Relaxed surfaces of OsSP (P21/c)

Miller indices refer to the conventional cell with roughly a = 5.8 Å, b = 5.8 Å, c = 5.8 Å, beta = 111.5°. A slab's termination, or an adsorbate's site, needn't be the most stable one. Unless it was free, the lattice is the bulk crystal's, which may come from another functional.

A (100) slab (8 Os, 8 P and 8 S atoms), relaxed in r2SCAN+rVV10 with the first 12 atoms held:
24
Lattice="5.7686 0 0 0 5.8272 0 0 0 23.3906" pbc="T T F"
P 5.059 2.738 9.813
P 3.594 5.652 9.813
Os 2.899 2.011 10.475
Os 5.754 4.925 10.475
S 0.707 1.292 10.816
S 2.177 4.206 10.816
S 3.591 1.307 12.575
S 5.062 4.22 12.575
Os 0.015 0.588 12.915
Os 2.869 3.502 12.915
P 0.71 2.775 13.577
P 2.174 5.688 13.577
S 5.077 1.156 7.199
S 3.576 4.069 7.199
Os 2.914 0.436 7.842
Os 5.738 3.35 7.842
P 2.131 2.595 7.967
P 0.753 5.509 7.967
P 5.015 0.004 15.424
P 3.638 2.917 15.424
Os 0.03 2.163 15.549
Os 2.854 5.076 15.549
S 2.193 1.443 16.192
S 0.691 4.357 16.192

A (001) slab (8 Os, 8 P and 8 S atoms), relaxed in r2SCAN+rVV10 with the first 12 atoms held:
24
Lattice="5.7611 0 0 0 5.7686 0 0 0 23.9018" pbc="T T F"
P 2.562 0.71 9.913
S 5.233 2.177 10.27
Os 1.685 2.869 10.358
Os 4.66 5.754 10.821
S 1.112 5.062 10.908
P 3.783 3.594 11.265
P 1.527 2.174 12.637
S 4.198 0.707 12.993
Os 0.65 0.015 13.081
Os 3.625 2.899 13.544
S 0.077 3.591 13.632
P 2.747 5.059 13.988
S 0.66 0.589 7.443
P 3.721 2.066 7.451
Os 2.859 5.761 7.855
S 2.167 3.532 8.091
Os 5.702 2.77 8.175
P 4.982 4.959 8.333
P 0.327 0.81 15.569
Os 5.369 2.999 15.727
S 3.143 2.237 15.811
Os 2.451 0.007 16.047
P 1.589 3.703 16.451
S 4.65 5.18 16.459
